Relaxed crystal structures

Pd2SCl2 (I41/amd), relaxed in r2SCAN+rVV10:
{"group": "I4_1/amd", "origin": 2, "cell": {"a": 6.818, "c": 12.153}, "sites": [["Pd", "8c", 0, 0, 0], ["S", "4a", 0, 0.75, 0.125], ["Cl", "8e", 0, 0.25, 0.1325]]}

Sn3S2Cl2 (R-3m), relaxed in r2SCAN+rVV10:
{"group": "R-3m", "cell": {"a": 4.126, "c": 37.669}, "sites": [["Sn", "3a", 0, 0, 0], ["Sn", "6c", 0, 0, 0.4221], ["S", "6c", 0, 0, 0.289], ["Cl", "6c", 0, 0, 0.1299]]}

InSCl (R3m), relaxed in r2SCAN+rVV10:
{"group": "R3m", "cell": {"a": 3.787, "c": 17.799}, "sites": [["In", "3a", 0, 0, 0], ["S", "3a", 0, 0, 0.265], ["Cl", "3a", 0, 0, 0.7606]]}

Ag3SCl (R3m), relaxed in r2SCAN+rVV10:
{"group": "R3m", "cell": {"a": 4.226, "c": 22.045}, "sites": [["S", "3a", 0, 0, 0], ["Ag", "3a", 0, 0, 0.1099], ["Ag", "3a", 0, 0, 0.89], ["Ag", "3a", 0, 0, 0.3251], ["Cl", "3a", 0, 0, 0.4999]]}

Ag3SCl (R3), relaxed in r2SCAN+rVV10:
{"group": "R3", "cell": {"a": 6.587, "c": 8.407}, "sites": [["S", "3a", 0, 0, 0], ["Cl", "3a", 0, 0, 0.5417], ["Ag", "9b", 0.2794, 0.2324, 0.2183]]}

Cd4PdS4 (P-43m), relaxed in r2SCAN:
{"group": "P-43m", "cell": {"a": 5.991}, "sites": [["Pd", "1a", 0, 0, 0], ["Cd", "4e", 0.2577, 0.2577, 0.2577], ["S", "1b", 0.5, 0.5, 0.5], ["S", "3d", 0.5, 0, 0]]}

Ge2SCl2 (Cmcm), relaxed in r2SCAN:
{"group": "Cmcm", "cell": {"a": 10.667, "b": 13.409, "c": 4.191}, "sites": [["Ge", "8g", 0.1608, 0.0493, 0.25], ["S", "4c", 0, 0.1568, 0.25], ["Cl", "8g", 0.3254, 0.1419, 0.25]]}

Ge2SCl2 (Cmcm), relaxed in r2SCAN+rVV10:
{"group": "Cmcm", "cell": {"a": 10.528, "b": 12.778, "c": 4.156}, "sites": [["Ge", "8g", 0.1612, 0.0518, 0.25], ["S", "4c", 0, 0.166, 0.25], ["Cl", "8g", 0.3308, 0.1453, 0.25]]}
